Relaxed structures: R3m MoS2(0001) on P21/c Ba3P14(011)

12 cells of MoS2(0001) on 1 of Ba3P14(011), with [1-210] along [100]; the film is strained by +2.9% and −0.8% in the plane and −0.1% along its normal. The learned potential PET-MAD placed the film on the substrate, for up to three pairs of terminations. DFT then relaxed up to 6 Å on each side of the interface, with the rest of the substrate held and the rest of the film rigid, and the same atoms of each slab alone.

The interface (18 Ba, 48 Mo, 84 P and 96 S atoms), relaxed in r2SCAN+rVV10:
246
Lattice="6.5364 0 0 -0.0787 16.3874 0 0 0 64" pbc="T T F"
P 4.071 11.385 7.535
P 2.618 12.715 8.343
Ba 1.802 9.456 9.006
P 5.427 11.335 9.246
P 5.768 13.468 9.63
P 3.735 14.065 9.734
P 0.5 6.123 10.073
P 2.545 6.594 10.571
P 2.622 12.314 10.628
P 4.075 10.745 10.887
P 5.818 7.809 10.974
Ba 1.182 15.764 11.01
P 5.298 1.695 11.449
P 6.01 5.808 12.036
P 0.719 9.046 12.009
P 2.201 7.535 12.535
Ba 3.244 4.07 12.553
Ba 6.396 12.137 12.601
P 4.102 0.326 12.675
P 0.238 2.201 12.934
P 5.551 15.292 13.315
P 0.911 6.112 13.607
P 0.51 0.304 14.182
Ba 5.051 8.326 14.346
P 3.471 12.188 14.347
P 2.025 13.774 14.399
P 3.746 1.392 14.565
P 5.771 1.986 14.973
P 2.464 10.351 15.105
P 3.962 5.451 15.452
P 0.439 10.898 15.573
P 0.8 13.013 16.053
Ba 4.478 15.013 16.307
P 2.562 6.705 16.514
P 3.739 11.548 16.527
Ba 1.822 3.24 16.734
P 5.5 5.24 16.988
P 5.862 7.355 17.468
P 2.339 12.802 17.589
P 3.837 7.902 17.936
P 0.529 16.267 18.068
P 2.633 0.473 18.476
P 4.275 4.479 18.642
P 2.829 6.065 18.694
Ba 1.25 9.927 18.695
P 5.869 1.562 18.859
P 5.333 12.089 19.401
P 0.733 2.911 19.797
P 6.058 16.008 20.038
P 2.271 1.482 20.396
Ba 6.458 6.084 20.479
Ba 3.15 14.278 20.479
P 4.108 10.687 20.562
P 0.243 12.548 20.92
P 5.646 9.258 21.162
P 1.046 0.08 21.557
P 0.51 10.607 22.1
Ba 5.13 2.242 22.264
P 3.55 6.104 22.264
P 2.104 7.689 22.317
P 3.746 11.695 22.483
P 5.771 12.289 22.891
P 2.543 4.266 23.022
P 3.962 15.754 23.37
P 0.517 4.813 23.491
P 0.879 6.929 23.971
Ba 4.557 8.928 24.224
P 2.64 0.621 24.432
P 3.818 5.464 24.444
Ba 1.822 13.543 24.652
P 5.5 15.543 24.905
P 5.94 1.271 25.385
P 2.417 6.717 25.506
P 3.915 1.818 25.854
P 0.608 10.183 25.985
P 2.633 10.776 26.393
Ba 1.328 3.843 26.613
P 4.275 14.782 26.559
P 2.829 16.368 26.612
P 5.873 11.873 26.788
P 5.403 6.022 27.282
P 0.73 13.268 27.668
P 6.162 9.971 28.033
P 2.292 11.865 28.282
Ba 6.43 16.371 28.334
Ba 3.158 8.114 28.42
P 4.177 4.627 28.468
P 0.327 6.476 28.79
P 5.711 3.181 29.047
P 1.114 10.485 29.51
P 0.646 4.509 29.913
P 3.604 15.997 29.867
P 2.192 1.492 30.044
Ba 5.111 12.731 30.101
P 3.873 5.633 30.407
P 5.907 6.251 30.787
P 2.612 14.527 31.177
P 0.494 14.905 31.447
P 0.622 0.699 31.461
P 3.984 16.006 32.027
P 2.459 1.526 32.205
Ba 5.291 3.29 32.305
S 0.564 8.234 34.916
S 3.827 8.234 34.916
S 2.185 10.982 34.924
S 5.452 10.981 34.923
S 2.235 0.023 35.011
S 5.515 0.04 35.013
S 0.589 2.748 35.011
S 3.847 2.744 35.047
S 2.209 5.484 34.955
S 5.475 5.479 34.955
S 0.538 13.705 34.972
S 3.809 13.708 34.964
Mo 0.582 4.606 36.514
Mo 3.839 4.612 36.523
Mo 2.198 7.338 36.466
Mo 5.467 7.342 36.46
Mo 0.554 10.065 36.456
Mo 3.82 10.065 36.457
Mo 2.175 12.791 36.495
Mo 5.445 12.791 36.495
Mo 0.529 15.512 36.541
Mo 3.8 15.517 36.536
Mo 2.217 1.85 36.555
Mo 5.499 1.859 36.565
S 2.205 5.531 38.041
S 5.479 5.532 38.033
S 0.56 8.242 38
S 3.832 8.241 37.999
S 2.184 10.945 38.009
S 5.452 10.944 38.007
S 3.808 13.668 38.048
S 2.239 0.016 38.088
S 5.507 0.019 38.09
S 0.591 2.786 38.083
S 3.85 2.781 38.085
S 0.538 13.663 38.054
S 0.598 0.901 41.102
S 3.866 0.901 41.102
S 2.219 3.632 41.102
S 5.487 3.632 41.102
S 0.571 6.363 41.102
S 3.84 6.363 41.102
S 2.192 9.094 41.102
S 5.461 9.094 41.102
S 0.545 11.825 41.102
S 3.813 11.825 41.102
S 2.166 14.557 41.102
S 5.434 14.557 41.102
Mo 2.235 0.001 42.649
Mo 5.503 0.001 42.649
Mo 0.588 2.733 42.649
Mo 3.856 2.733 42.649
Mo 2.209 5.464 42.649
Mo 5.477 5.464 42.649
Mo 0.562 8.195 42.649
Mo 3.83 8.195 42.649
Mo 2.183 10.926 42.649
Mo 5.451 10.926 42.649
Mo 0.535 13.658 42.649
Mo 3.804 13.658 42.649
S 0.597 0.902 44.195
S 3.865 0.902 44.195
S 2.218 3.633 44.195
S 5.487 3.633 44.195
S 0.571 6.364 44.195
S 3.839 6.364 44.195
S 2.192 9.095 44.195
S 5.46 9.095 44.195
S 0.545 11.826 44.195
S 3.813 11.826 44.195
S 2.166 14.558 44.195
S 5.434 14.558 44.195
S 2.227 1.811 47.299
S 5.496 1.811 47.299
S 0.58 4.542 47.299
S 3.848 4.542 47.299
S 2.201 7.274 47.299
S 5.469 7.274 47.299
S 0.554 10.005 47.299
S 3.822 10.005 47.299
S 2.175 12.736 47.299
S 5.443 12.736 47.299
S 0.528 15.467 47.299
S 3.796 15.467 47.299
Mo 0.597 0.912 48.846
Mo 3.865 0.912 48.846
Mo 2.218 3.643 48.846
Mo 5.486 3.643 48.846
Mo 0.571 6.374 48.846
Mo 3.839 6.374 48.846
Mo 2.191 9.105 48.846
Mo 5.46 9.105 48.846
Mo 0.544 11.837 48.846
Mo 3.812 11.837 48.846
Mo 2.165 14.568 48.846
Mo 5.433 14.568 48.846
S 2.227 1.812 50.392
S 5.495 1.812 50.392
S 0.58 4.543 50.392
S 3.848 4.543 50.392
S 2.201 7.275 50.392
S 5.469 7.275 50.392
S 0.554 10.006 50.392
S 3.822 10.006 50.392
S 2.175 12.737 50.392
S 5.443 12.737 50.392
S 0.527 15.468 50.392
S 3.796 15.468 50.392
S 0.592 2.693 53.42
S 3.86 2.693 53.42
S 2.212 5.424 53.42
S 5.481 5.424 53.42
S 0.565 8.155 53.42
S 3.833 8.155 53.42
S 2.186 10.886 53.42
S 5.455 10.886 53.42
S 0.539 13.618 53.42
S 3.807 13.618 53.42
S 2.16 16.349 53.42
S 5.428 16.349 53.42
Mo 2.228 1.792 54.965
Mo 5.497 1.792 54.965
Mo 0.581 4.523 54.965
Mo 3.85 4.523 54.965
Mo 2.202 7.255 54.965
Mo 5.471 7.255 54.965
Mo 0.555 9.986 54.965
Mo 3.823 9.986 54.965
Mo 2.176 12.717 54.965
Mo 5.444 12.717 54.965
Mo 0.529 15.448 54.965
Mo 3.797 15.448 54.965
S 0.591 2.693 56.511
S 3.859 2.693 56.511
S 2.212 5.424 56.511
S 5.48 5.424 56.511
S 0.565 8.155 56.511
S 3.833 8.155 56.511
S 2.186 10.886 56.511
S 5.454 10.886 56.511
S 0.539 13.618 56.511
S 3.807 13.618 56.511
S 2.16 16.349 56.511
S 5.428 16.349 56.511

The strained slab of R3m MoS2(0001) alone (48 Mo and 96 S atoms), relaxed in r2SCAN+rVV10:
144
Lattice="6.5364 0 0 -0.0787 16.3874 0 0 0 34.56" pbc="T T F"
S 2.221 0.06 6.502
S 5.49 0.06 6.502
S 0.574 2.792 6.502
S 3.843 2.791 6.502
S 2.195 5.523 6.502
S 5.463 5.522 6.502
S 0.548 8.253 6.502
S 3.816 8.254 6.502
S 2.169 10.985 6.502
S 5.437 10.985 6.502
S 0.522 13.716 6.502
S 3.79 13.716 6.502
Mo 2.211 1.892 8.045
Mo 5.48 1.892 8.045
Mo 0.564 4.623 8.045
Mo 3.833 4.623 8.045
Mo 2.185 7.354 8.045
Mo 5.454 7.354 8.045
Mo 0.538 10.085 8.045
Mo 3.806 10.085 8.045
Mo 2.159 12.816 8.045
Mo 5.427 12.816 8.045
Mo 0.512 15.548 8.045
Mo 3.78 15.548 8.045
S 2.222 0.06 9.587
S 5.49 0.06 9.587
S 0.574 2.792 9.588
S 3.842 2.792 9.588
S 2.195 5.522 9.588
S 5.463 5.522 9.588
S 0.548 8.254 9.588
S 3.816 8.254 9.588
S 2.169 10.985 9.587
S 5.437 10.985 9.588
S 0.522 13.716 9.587
S 3.79 13.717 9.587
S 0.587 0.944 12.639
S 3.855 0.944 12.639
S 2.208 3.675 12.639
S 5.476 3.675 12.639
S 0.561 6.406 12.639
S 3.829 6.406 12.639
S 2.182 9.138 12.639
S 5.45 9.138 12.639
S 0.535 11.869 12.639
S 3.803 11.869 12.639
S 2.156 14.6 12.639
S 5.424 14.6 12.639
Mo 2.225 0.045 14.186
Mo 5.493 0.045 14.186
Mo 0.577 2.776 14.186
Mo 3.846 2.776 14.186
Mo 2.198 5.507 14.186
Mo 5.466 5.507 14.186
Mo 0.551 8.238 14.186
Mo 3.819 8.238 14.186
Mo 2.172 10.97 14.186
Mo 5.44 10.97 14.186
Mo 0.525 13.701 14.186
Mo 3.793 13.701 14.186
S 0.587 0.945 15.732
S 3.855 0.945 15.732
S 2.208 3.676 15.732
S 5.476 3.676 15.732
S 0.56 6.407 15.732
S 3.829 6.407 15.732
S 2.182 9.139 15.732
S 5.45 9.139 15.732
S 0.534 11.87 15.732
S 3.803 11.87 15.732
S 2.155 14.601 15.732
S 5.424 14.601 15.732
S 2.217 1.854 18.836
S 5.485 1.854 18.836
S 0.57 4.585 18.836
S 3.838 4.585 18.836
S 2.191 7.317 18.836
S 5.459 7.317 18.836
S 0.543 10.048 18.836
S 3.812 10.048 18.836
S 2.164 12.779 18.836
S 5.433 12.779 18.836
S 0.517 15.511 18.836
S 3.785 15.511 18.836
Mo 0.586 0.955 20.383
Mo 3.854 0.955 20.383
Mo 2.207 3.686 20.383
Mo 5.475 3.686 20.383
Mo 0.56 6.418 20.383
Mo 3.828 6.418 20.383
Mo 2.181 9.149 20.383
Mo 5.449 9.149 20.383
Mo 0.534 11.88 20.383
Mo 3.802 11.88 20.383
Mo 2.155 14.611 20.383
Mo 5.423 14.611 20.383
S 2.216 1.855 21.929
S 5.485 1.855 21.929
S 0.569 4.587 21.929
S 3.837 4.587 21.929
S 2.19 7.318 21.929
S 5.458 7.318 21.929
S 0.543 10.049 21.929
S 3.811 10.049 21.929
S 2.164 12.78 21.929
S 5.432 12.78 21.929
S 0.517 15.512 21.929
S 3.785 15.512 21.929
S 2.228 0.005 24.957
S 5.496 0.005 24.957
S 0.581 2.736 24.957
S 3.849 2.736 24.957
S 2.202 5.467 24.957
S 5.47 5.467 24.957
S 0.555 8.199 24.957
S 3.823 8.199 24.957
S 2.176 10.93 24.957
S 5.444 10.93 24.957
S 0.529 13.661 24.957
S 3.797 13.661 24.957
Mo 2.218 1.835 26.503
Mo 5.486 1.835 26.503
Mo 0.571 4.567 26.503
Mo 3.839 4.567 26.503
Mo 2.192 7.298 26.503
Mo 5.46 7.298 26.503
Mo 0.544 10.029 26.503
Mo 3.813 10.029 26.503
Mo 2.165 12.76 26.503
Mo 5.434 12.76 26.503
Mo 0.518 15.492 26.503
Mo 3.786 15.492 26.503
S 2.228 0.005 28.049
S 5.496 0.005 28.049
S 0.581 2.736 28.049
S 3.849 2.736 28.049
S 2.202 5.467 28.049
S 5.47 5.467 28.049
S 0.554 8.198 28.049
S 3.823 8.198 28.049
S 2.175 10.93 28.049
S 5.444 10.93 28.049
S 0.528 13.661 28.049
S 3.796 13.661 28.049
